Relaxed structures: I4/mmm OsAl2(001) on R-3m Ba3V2O8(01-12)

9 cells of OsAl2(001) on 2 of Ba3V2O8(01-12), with [310] along [20-2-1]; the film is strained by +3.5% and −2.4% in the plane and +0.0% along its normal. The learned potential PET-MAD placed the film on the substrate, for up to three pairs of terminations. DFT then relaxed up to 6 Å on each side of the interface, with the rest of the substrate held and the rest of the film rigid, and the same atoms of each slab alone.

The strained slab of I4/mmm OsAl2(001) alone (108 Al and 54 Os atoms), relaxed in r2SCAN+rVV10:
162
Lattice="5.7508 7.8337 0 -5.7508 7.8337 0 0 0 38.4" pbc="T T F"
Al -0.484 1.498 7.552
Al 2.072 3.239 7.552
Al -2.401 4.109 7.552
Al 0.155 5.85 7.552
Al -4.318 6.721 7.552
Al 2.711 7.591 7.552
Al -1.762 8.461 7.552
Al 0.794 10.202 7.552
Al -1.123 12.814 7.552
Os -0.165 3.674 8.892
Os 2.391 5.415 8.892
Os -2.082 6.286 8.892
Os 4.947 7.156 8.892
Os 0.474 8.026 8.892
Os -3.999 8.897 8.892
Os 3.03 9.767 8.892
Os -1.443 10.638 8.892
Os 1.113 12.379 8.892
Al -0.484 1.498 10.196
Al 2.072 3.239 10.196
Al -2.401 4.11 10.196
Al 0.155 5.85 10.196
Al -4.318 6.721 10.196
Al 2.711 7.591 10.196
Al -1.762 8.462 10.196
Al 0.794 10.203 10.196
Al -1.123 12.814 10.196
Al -0.165 3.674 11.65
Al 2.391 5.415 11.65
Al -2.082 6.286 11.65
Al 4.947 7.156 11.65
Al 0.474 8.026 11.65
Al -3.998 8.897 11.65
Al 3.03 9.767 11.65
Al -1.443 10.638 11.65
Al 1.113 12.379 11.65
Os -0.484 1.498 12.983
Os 2.072 3.239 12.983
Os -2.401 4.11 12.983
Os 0.155 5.85 12.983
Os -4.318 6.721 12.983
Os 2.711 7.591 12.983
Os -1.762 8.462 12.983
Os 0.794 10.203 12.983
Os -1.123 12.814 12.983
Al -0.165 3.674 14.324
Al 2.391 5.414 14.324
Al -2.082 6.285 14.324
Al 4.947 7.155 14.324
Al 0.474 8.026 14.324
Al -3.999 8.896 14.324
Al 3.03 9.766 14.324
Al -1.443 10.637 14.324
Al 1.113 12.378 14.324
Al -0.485 1.498 15.786
Al 2.071 3.239 15.786
Al -2.402 4.109 15.786
Al 0.154 5.85 15.786
Al -4.319 6.721 15.786
Al 2.71 7.591 15.786
Al -1.763 8.461 15.786
Al 0.793 10.202 15.786
Al -1.124 12.813 15.786
Os -0.165 3.674 17.128
Os 2.391 5.415 17.128
Os -2.082 6.286 17.128
Os 4.947 7.156 17.128
Os 0.474 8.027 17.128
Os -3.998 8.897 17.128
Os 3.03 9.767 17.128
Os -1.443 10.638 17.128
Os 1.113 12.379 17.128
Al -0.485 1.498 18.468
Al 2.071 3.238 18.468
Al -2.402 4.109 18.468
Al 0.154 5.85 18.468
Al -4.319 6.72 18.468
Al 2.71 7.59 18.468
Al -1.763 8.461 18.468
Al 0.793 10.202 18.468
Al -1.124 12.813 18.468
Al -0.165 3.674 19.93
Al 2.391 5.415 19.93
Al -2.082 6.285 19.93
Al 4.946 7.156 19.93
Al 0.474 8.026 19.93
Al -3.999 8.897 19.93
Al 3.03 9.767 19.93
Al -1.443 10.637 19.93
Al 1.113 12.378 19.93
Os -0.484 1.498 21.272
Os 2.072 3.239 21.272
Os -2.401 4.11 21.272
Os 0.155 5.85 21.272
Os -4.318 6.721 21.272
Os 2.711 7.591 21.272
Os -1.762 8.462 21.272
Os 0.794 10.203 21.272
Os -1.123 12.814 21.272
Al -0.165 3.674 22.612
Al 2.391 5.414 22.612
Al -2.082 6.285 22.612
Al 4.947 7.155 22.612
Al 0.474 8.026 22.612
Al -3.999 8.896 22.612
Al 3.03 9.766 22.612
Al -1.443 10.637 22.612
Al 1.113 12.378 22.612
Al -0.485 1.498 24.075
Al 2.071 3.239 24.075
Al -2.402 4.109 24.075
Al 0.154 5.85 24.075
Al -4.319 6.721 24.075
Al 2.71 7.591 24.075
Al -1.763 8.461 24.075
Al 0.793 10.202 24.075
Al -1.124 12.813 24.075
Os -0.165 3.674 25.416
Os 2.391 5.415 25.416
Os -2.082 6.286 25.416
Os 4.947 7.156 25.416
Os 0.474 8.027 25.416
Os -3.998 8.897 25.416
Os 3.03 9.767 25.416
Os -1.443 10.638 25.416
Os 1.113 12.379 25.416
Al -0.484 1.499 26.721
Al 2.071 3.24 26.721
Al -2.401 4.11 26.721
Al 0.155 5.851 26.721
Al -4.318 6.721 26.721
Al 2.711 7.592 26.721
Al -1.762 8.462 26.721
Al 0.794 10.203 26.721
Al -1.123 12.814 26.721
Al -0.163 3.676 28.185
Al 2.393 5.416 28.185
Al -2.08 6.287 28.185
Al 4.949 7.157 28.185
Al 0.476 8.028 28.185
Al -3.997 8.898 28.185
Al 3.032 9.768 28.185
Al -1.441 10.639 28.185
Al 1.115 12.38 28.185
Os -0.481 1.5 29.508
Os 2.074 3.241 29.508
Os -2.398 4.111 29.508
Os 0.158 5.852 29.508
Os -4.315 6.722 29.508
Os 2.713 7.593 29.508
Os -1.759 8.463 29.508
Os 0.796 10.204 29.508
Os -1.12 12.815 29.508
Al -0.162 3.677 30.819
Al 2.394 5.418 30.819
Al -2.079 6.288 30.819
Al 4.95 7.158 30.819
Al 0.477 8.029 30.819
Al -3.996 8.899 30.819
Al 3.033 9.77 30.819
Al -1.44 10.64 30.819
Al 1.116 12.381 30.819
